Relaxed surfaces of ZrCa35N12Te18 (P1)

Miller indices refer to the conventional cell with roughly a = 12.0 Å, b = 12.0 Å, c = 13.1 Å, alpha = 90.0°, beta = 90.0°, gamma = 120.0°. A slab's termination, or an adsorbate's site, needn't be the most stable one. Unless it was free, the lattice is the bulk crystal's, which may come from another functional.

A (100) slab (70 Ca, 24 N, 36 Te and 2 Zr atoms), relaxed in r2SCAN+rVV10 with the first 56 atoms held:
132
Lattice="11.9211 0 0 -0.033 26.0837 0 0 0 25.3877" pbc="T T F"
Ca 1.046 2.842 10.745
Ca 1.03 15.884 10.745
Ca 10.813 9.34 10.762
Ca 10.797 22.382 10.762
Ca 11.16 5.921 10.981
Ca 0.662 12.46 10.979
Ca 11.143 18.963 10.981
Ca 0.645 25.502 10.979
Ca 5.237 5.047 11.062
Ca 6.615 11.47 11.134
Ca 5.221 18.089 11.062
Ca 6.598 24.512 11.134
Ca 4.889 1.544 11.304
Ca 4.873 14.586 11.304
Ca 7.09 8.038 11.375
Ca 7.073 21.08 11.375
Te 2.219 5.48 12.366
Te 9.664 11.963 12.358
Te 2.203 18.522 12.366
Te 9.647 25.005 12.358
Ca 7.803 1.491 12.513
Ca 7.786 14.533 12.513
Ca 4.2 8.12 12.569
Ca 4.184 21.162 12.569
N 6.102 3.33 12.712
N 6.085 16.371 12.712
N 5.953 0.046 12.781
Te 10.317 3.348 12.778
Te 1.472 9.823 12.794
N 5.953 9.783 12.797
N 5.937 13.087 12.781
Te 10.301 16.39 12.778
N 5.937 22.825 12.797
Te 1.455 22.864 12.794
N 5.991 6.469 12.856
N 5.975 19.511 12.856
Ca 4.149 11.545 13.032
Ca 4.132 24.586 13.032
Zr 7.424 4.824 13.134
Zr 7.408 17.866 13.134
Te 2.236 1.16 13.204
Te 9.641 7.588 13.235
Te 2.22 14.202 13.204
Te 9.624 20.63 13.235
Ca 7.013 11.524 14.229
Ca 6.996 24.566 14.229
Ca 5.298 1.607 14.44
Ca 4.72 5.128 14.363
Ca 5.282 14.649 14.44
Ca 4.703 18.17 14.363
Ca 6.669 8.101 14.486
Ca 6.652 21.143 14.486
Ca 11.203 0.682 14.584
Ca 0.634 7.198 14.601
Ca 11.186 13.724 14.584
Ca 0.617 20.24 14.601
Ca 11.325 9.323 7.694
Ca 11.309 22.365 7.694
Ca 0.643 2.843 7.758
Ca 0.626 15.885 7.758
Ca 5.404 10.046 7.956
Ca 1.175 12.529 8.026
Ca 5.388 23.088 7.956
Ca 1.159 25.571 8.026
Ca 10.512 6.089 8.105
Ca 10.496 19.131 8.105
Te 8.29 9.674 8.73
Te 8.273 22.716 8.73
Te 3.506 3.257 8.881
Te 3.489 16.299 8.881
Ca 1.701 5.93 9.038
Ca 1.684 18.972 9.038
N 11.726 4.419 9.168
N 0.043 10.915 9.215
Ca 10.038 12.453 9.166
N 11.709 17.46 9.168
N 0.026 23.957 9.215
Ca 10.022 25.494 9.166
Te 7.459 1.073 9.343
N 11.872 1.13 9.265
Te 4.399 7.626 9.338
N 11.865 7.662 9.314
Te 7.442 14.115 9.343
N 11.856 14.172 9.265
Te 4.382 20.668 9.338
N 11.849 20.703 9.314
Ca 9.987 2.817 9.672
Te 3.752 11.911 9.66
Ca 9.97 15.859 9.672
Te 3.736 24.953 9.66
Ca 1.785 9.342 9.762
Ca 1.769 22.384 9.762
Te 8.133 5.362 10.032
Te 8.116 18.404 10.032
Ca 1.028 3.76 14.844
Ca 1.012 16.802 14.844
Ca 10.783 10.228 15.112
Ca 10.767 23.269 15.112
Te 8.206 1.092 15.707
Te 3.707 7.708 15.706
Te 8.19 14.134 15.707
Te 3.69 20.75 15.706
Ca 10.012 3.606 15.993
Te 7.441 5.277 15.98
N 0.098 12.033 15.993
Ca 9.996 16.648 15.993
Te 7.425 18.319 15.98
N 0.081 25.074 15.993
Ca 1.711 10.263 16.099
Te 4.361 11.974 16.107
Ca 1.694 23.305 16.099
Te 4.344 25.016 16.107
Ca 1.836 0.606 16.324
N 0.112 8.509 16.302
Ca 1.82 13.647 16.324
N 0.096 21.551 16.302
N 11.841 5.311 16.412
N 11.825 18.353 16.412
N 11.772 2.071 16.462
Ca 10.066 7.253 16.525
N 11.756 15.113 16.462
Ca 10.049 20.295 16.525
Te 3.516 3.371 16.703
Te 8.231 9.817 16.699
Te 3.499 16.413 16.703
Te 8.215 22.859 16.699
Ca 1.291 6.974 17.416
Ca 10.583 13.02 17.354
Ca 1.275 20.015 17.416
Ca 10.566 26.062 17.354
Ca 0.685 3.615 17.811
Ca 0.669 16.657 17.811

A (101) slab (70 Ca, 24 N, 36 Te and 2 Zr atoms), relaxed in r2SCAN+rVV10 with the first 59 atoms held:
132
Lattice="11.9211 0 0 -5.9704 16.6489 0 0 0 30.5739" pbc="T T F"
Ca 10.204 3.738 11.823
Ca -1.765 14.83 11.838
Ca 4.11 9.212 11.888
Ca -1.198 7.195 12.29
Ca 4.896 1.656 12.471
Ca 4.867 12.715 12.486
N 0.074 5.207 12.629
N 5.946 10.623 12.641
N 0.012 16.19 12.611
Ca 1.172 3.056 12.806
Ca 7.01 8.53 12.779
Ca 1.094 14.089 12.758
Ca 7.752 0.907 13.39
Zr 1.506 6.665 13.44
Ca -4.189 11.978 13.407
Te 2.257 0.134 13.638
Te 8.222 5.673 13.63
Te 2.235 11.229 13.646
Ca 5.242 4.463 14.436
Ca -0.62 9.993 14.429
Ca 5.293 15.545 14.428
N 5.966 2.095 14.625
Te 10.464 2.087 14.619
Te 4.4 7.595 14.639
N 0.184 7.569 14.702
Te -1.473 13.168 14.655
N 5.972 13.175 14.665
Ca -0.68 5.196 14.918
Ca 5.285 10.805 14.894
Ca -0.666 16.379 14.871
Te 2.231 4.027 15.724
Te 8.239 9.57 15.673
Te 2.255 15.151 15.656
Ca 7.734 3.269 15.883
Ca -4.178 14.364 15.903
Ca 1.885 8.88 16.006
Ca 1.114 1.178 16.548
Ca 7.05 6.721 16.543
Ca 1.111 12.301 16.545
N 5.968 4.631 16.69
N 0.036 10.176 16.7
N 5.975 15.727 16.687
Ca 4.878 2.527 16.831
Ca 4.886 13.647 16.847
Ca -1.028 8.083 16.918
Ca 10.165 0.458 17.473
Ca 4.19 5.973 17.475
Ca -1.753 11.538 17.467
Te 9.705 5.216 17.713
Te 3.762 10.79 17.733
Te -2.209 16.265 17.676
Ca 0.667 3.958 18.516
Ca 6.682 9.541 18.499
Ca 0.767 15.135 18.483
N 0.005 1.608 18.743
N 5.984 7.179 18.728
Te -4.429 12.734 18.729
Te 1.512 7.187 18.76
N 0.052 12.767 18.751
Te 2.18 4.755 7.535
Te 8.143 10.312 7.582
Te 2.291 15.988 7.579
Ca 7.771 4.336 8.03
Ca 1.982 9.929 8.001
Ca -3.915 15.4 8.054
Ca 0.993 13.25 8.487
Ca 1.161 2.055 8.611
Ca 6.979 7.663 8.553
N 6.033 5.441 8.667
N 0.128 10.995 8.653
N -5.775 16.546 8.713
Ca -1.214 9.139 8.757
Ca 4.786 14.663 8.799
Ca 4.654 3.598 8.872
Ca 4.072 6.809 9.241
Ca -1.865 12.32 9.19
Ca 10.169 1.153 9.383
Te 9.721 6.119 9.451
Te 3.783 0.674 9.612
Te 3.707 11.792 9.601
Ca 0.712 4.95 10.245
Ca 6.555 10.477 10.303
Ca 0.668 16.026 10.285
N 0 2.565 10.632
Te 7.494 2.557 10.563
N 5.885 8.039 10.613
Te -4.473 13.617 10.624
N -0.024 13.638 10.595
Te 1.437 8.08 10.735
Ca 6.576 5.741 10.924
Ca 0.645 11.322 10.888
Ca 0.728 0.131 10.96
Te 3.691 4.603 11.708
Te -2.24 10.045 11.661
Te 3.75 15.619 11.667
Te 7.448 1.638 18.711
Ca 6.646 4.854 18.99
Ca 0.702 10.42 19.039
Ca -5.285 15.908 18.993
Te 3.739 14.755 19.804
Te 3.738 3.635 19.867
Te -2.186 9.226 19.87
Ca -1.714 13.859 20.006
Ca 10.102 2.808 20.058
Ca 4.22 8.341 20.078
Ca 4.659 0.749 20.414
Ca -1.121 6.303 20.468
Ca 4.836 11.848 20.459
N 0.023 4.138 20.801
N 6.022 9.722 20.791
N 0.149 15.408 20.777
Ca 0.941 2.031 20.947
Ca 7.024 7.645 20.94
Ca 1.148 13.216 21.002
Zr 7.455 0.159 21.565
Ca 1.746 5.791 21.618
Ca 7.697 11.413 21.611
Te 8.238 4.869 21.712
Te 2.269 10.381 21.751
Te -3.693 15.942 21.803
N 5.985 1.171 22.328
Ca 5.693 3.448 22.511
N -0.151 6.69 22.475
N 5.788 12.282 22.462
Te 10.239 1.083 22.69
Ca -0.286 8.854 22.658
Ca 5.505 14.442 22.656
Te 4.587 6.651 22.823
Te -1.366 12.366 22.792
Ca -0.896 4.584 22.942
Ca 5.091 10.15 22.944
Ca -0.88 15.498 23.009

A (10-1) slab (70 Ca, 24 N, 36 Te and 2 Zr atoms, net moment 2 μB), relaxed in r2SCAN+rVV10 with the first 62 atoms held:
132
Lattice="11.9211 0 0 5.9177 16.7112 0 0 0 31.1829" pbc="T T F"
Ca 10.044 1.198 11.911
Te 15.614 11.86 12.148
Ca 11.232 15.259 12.107
Ca 4.825 4.37 12.409
N 5.913 6.617 12.479
Te 10.411 6.624 12.473
Ca 4.843 8.814 12.531
Te 3.702 1.261 12.807
Ca 5.216 14.624 12.796
Ca 10.099 11.952 12.937
N 11.88 0.15 13.119
Ca 7.681 5.129 13.344
Ca 12.535 2.409 13.429
Te 14.087 15.746 13.486
Ca 13.04 8.176 13.821
N 11.904 10.427 13.849
Te 7.423 10.456 13.821
Ca 12.963 12.681 13.886
Te 2.179 5.115 14.118
Ca 6.614 1.8 14.153
Ca 7.663 15.813 14.27
N 5.915 4.039 14.492
Ca 10.151 8.983 14.705
Te 9.652 2.911 14.834
Ca 5.189 6.274 14.83
Ca 4.817 12.088 15.131
N 5.903 14.32 15.157
Te 10.379 14.331 15.152
Ca 16.718 16.546 15.194
Ca 11.188 5.64 15.438
Ca 4.137 2.975 15.625
Te 3.67 8.982 15.558
N 11.942 7.869 15.957
Ca 7.674 12.848 16.04
Te 8.17 6.79 16.189
Ca 12.619 10.161 16.217
Te 1.46 1.452 16.522
N 5.931 1.484 16.522
Ca 12.946 15.976 16.473
Ca 6.997 3.717 16.562
Ca 6.584 9.526 16.869
Te 14.107 12.914 16.862
Zr 13.375 6.755 17.198
N 5.906 11.78 17.194
Ca 10.087 16.707 17.4
Te 9.643 10.696 17.499
Ca 5.224 14.024 17.52
Ca 10.84 3.048 17.807
N 12.053 5.323 17.798
Te 4.347 5.378 17.838
Ca 10.67 7.758 17.971
Te 9.677 0.049 18.218
Ca 11.186 13.405 18.234
Ca 4.125 10.706 18.364
N 11.864 15.65 18.553
Ca 1.833 3.76 18.786
Ca 6.629 1.182 18.875
Te 8.138 14.517 18.903
Ca 6.957 6.984 19.163
N 5.887 9.213 19.203
Te 13.328 9.289 19.234
Ca 6.996 11.448 19.273
Ca 4.333 11.966 6.825
Te 1.697 0.184 7.851
Ca 13.839 6.275 8.149
N 6.375 1.347 8.177
Ca 6.523 3.514 8.234
Ca 6.897 9.621 8.316
Te 13.436 11.866 8.307
N 5.754 11.704 8.525
Ca 6.438 13.94 8.511
Te 8.04 6.329 8.651
Ca 12.623 2.992 8.811
Ca 4.395 0.617 9.088
N 12.026 5.362 9.085
Zr 7.383 0.276 9.379
Te 3.694 4.086 9.35
Ca 10.919 7.381 9.428
Ca 3.999 10.268 9.476
Ca 10.923 13.325 9.624
Te 16.043 15.823 9.56
N 11.94 15.656 9.922
Te 9.634 10.294 9.953
Ca 5.264 6.904 10.128
Ca 10.152 4.298 10.261
N 5.891 9.141 10.414
Ca 13.803 13.906 10.667
Te 14.061 8.002 10.759
Ca 6.631 11.37 10.824
Ca 1.029 0.463 11.01
N 11.841 2.767 11.032
Te 7.478 2.76 11.104
Ca 13.007 4.965 11.196
Te 8.121 14.151 11.268
Ca 12.514 10.737 11.407
Ca 7.702 8.111 11.536
N 11.875 12.991 11.733
Te 8.178 3.926 19.418
Ca 0.679 0.522 19.526
Ca 13.643 14.611 19.748
N 11.913 2.787 19.813
Te 3.739 1.639 20.219
Ca 4.09 7.76 20.201
Ca 11.196 4.914 20.505
N 11.827 13.135 20.534
Ca 10.645 10.814 20.634
Te 16.327 13.081 20.561
Ca 10.811 15.324 20.713
Ca 5.094 4.411 20.753
Ca 10.048 1.696 20.859
Te 9.659 7.662 20.979
N 5.911 6.651 21.246
Ca 13.569 11.666 21.356
Te 2.088 5.564 21.599
Ca 6.647 8.837 21.559
N 11.9 0.278 21.767
Te 7.646 0.018 22.009
Ca 1.041 2.331 22.04
Ca 7.08 15.035 22.046
Te 8.018 11.667 22.318
Ca 7.68 5.046 22.38
Ca 12.528 8.645 22.546
N 11.921 10.718 22.463
N 5.725 4.065 22.894
Ca 11 12.737 22.95
Te 3.82 9.34 23.113
Ca 5.438 1.887 23.16
Ca 4.714 6.064 23.225
Ca 5.2 12.053 23.306
Te 10.33 3.446 23.387
Ca 10.486 0.05 23.455
Te 9.672 15.71 23.611

A (10-1) slab (70 Ca, 24 N, 36 Te and 2 Zr atoms), relaxed in r2SCAN+rVV10 with the first 62 atoms held:
132
Lattice="11.9211 0 0 5.9177 16.7112 0 0 0 31.1829" pbc="T T F"
Ca 10.044 1.198 11.911
Te 15.614 11.86 12.148
Ca 11.232 15.259 12.107
Ca 4.825 4.37 12.409
N 5.913 6.617 12.479
Te 10.411 6.624 12.473
Ca 4.843 8.814 12.531
Te 3.702 1.261 12.807
Ca 5.216 14.624 12.796
Ca 10.099 11.952 12.937
N 11.88 0.15 13.119
Ca 7.681 5.129 13.344
Ca 12.535 2.409 13.429
Te 14.087 15.746 13.486
Ca 13.04 8.176 13.821
N 11.904 10.427 13.849
Te 7.423 10.456 13.821
Ca 12.963 12.681 13.886
Te 2.179 5.115 14.118
Ca 6.614 1.8 14.153
Ca 7.663 15.813 14.27
N 5.915 4.039 14.492
Ca 10.151 8.983 14.705
Te 9.652 2.911 14.834
Ca 5.189 6.274 14.83
Ca 4.817 12.088 15.131
N 5.903 14.32 15.157
Te 10.379 14.331 15.152
Ca 16.718 16.546 15.194
Ca 11.188 5.64 15.438
Ca 4.137 2.975 15.625
Te 3.67 8.982 15.558
N 11.942 7.869 15.957
Ca 7.674 12.848 16.04
Te 8.17 6.79 16.189
Ca 12.619 10.161 16.217
Te 1.46 1.452 16.522
N 5.931 1.484 16.522
Ca 12.946 15.976 16.473
Ca 6.997 3.717 16.562
Ca 6.584 9.526 16.869
Te 14.107 12.914 16.862
Zr 13.375 6.755 17.198
N 5.906 11.78 17.194
Ca 10.087 16.707 17.4
Te 9.643 10.696 17.499
Ca 5.224 14.024 17.52
Ca 10.84 3.048 17.807
N 12.053 5.323 17.798
Te 4.347 5.378 17.838
Ca 10.67 7.758 17.971
Te 9.677 0.049 18.218
Ca 11.186 13.405 18.234
Ca 4.125 10.706 18.364
N 11.864 15.65 18.553
Ca 1.833 3.76 18.786
Ca 6.629 1.182 18.875
Te 8.138 14.517 18.903
Ca 6.957 6.984 19.163
N 5.887 9.213 19.203
Te 13.328 9.289 19.234
Ca 6.996 11.448 19.273
Te 1.608 0.18 7.807
Ca 16.173 13.133 7.87
N 6.429 1.172 8.096
Ca 6.428 3.37 8.234
Ca 13.837 6.299 8.158
Ca 10.524 16.499 8.216
Te 13.494 11.824 8.332
Ca 6.976 9.707 8.363
Ca 7.455 13.733 8.419
Te 8.02 6.283 8.63
N 5.956 11.897 8.606
Ca 12.668 3.011 8.824
N 12.022 5.368 9.089
Te 3.684 4.15 9.36
Ca 10.891 7.359 9.423
Ca 4.034 10.188 9.382
Zr 7.34 0.291 9.516
Te 16.011 15.794 9.512
Ca 10.957 13.21 9.613
N 11.997 15.523 9.877
Te 9.648 10.273 9.986
Ca 5.278 6.899 10.103
Ca 10.158 4.285 10.237
N 5.9 9.17 10.384
Ca 13.76 13.91 10.729
Te 14.069 8.023 10.761
Ca 6.586 11.437 10.876
Ca 1.115 0.469 11.013
N 11.843 2.757 11.021
Te 7.469 2.798 11.111
Ca 13.008 4.978 11.199
Te 8.155 14.153 11.41
Ca 7.697 8.113 11.54
Ca 12.529 10.712 11.464
N 11.89 12.965 11.772
Te 8.178 3.926 19.418
Ca 0.68 0.524 19.524
Ca 13.643 14.611 19.748
N 11.912 2.788 19.814
Te 3.739 1.64 20.22
Ca 4.091 7.76 20.202
Ca 11.195 4.914 20.506
N 11.827 13.135 20.534
Ca 10.645 10.814 20.635
Te 16.326 13.081 20.561
Ca 10.81 15.324 20.712
Ca 5.094 4.411 20.753
Ca 10.049 1.696 20.859
Te 9.659 7.662 20.979
N 5.911 6.651 21.246
Ca 13.569 11.666 21.357
Te 2.089 5.564 21.599
Ca 6.648 8.837 21.559
N 11.899 0.279 21.766
Te 7.647 0.017 22.011
Ca 1.042 2.331 22.039
Ca 7.079 15.035 22.044
Te 8.018 11.667 22.318
Ca 7.68 5.045 22.381
Ca 12.528 8.645 22.547
N 11.92 10.718 22.464
N 5.725 4.065 22.895
Ca 10.999 12.737 22.95
Te 3.82 9.34 23.113
Ca 5.438 1.886 23.159
Ca 4.714 6.064 23.225
Ca 5.2 12.052 23.305
Te 10.331 3.446 23.387
Ca 10.487 0.053 23.457
Te 9.67 15.71 23.611
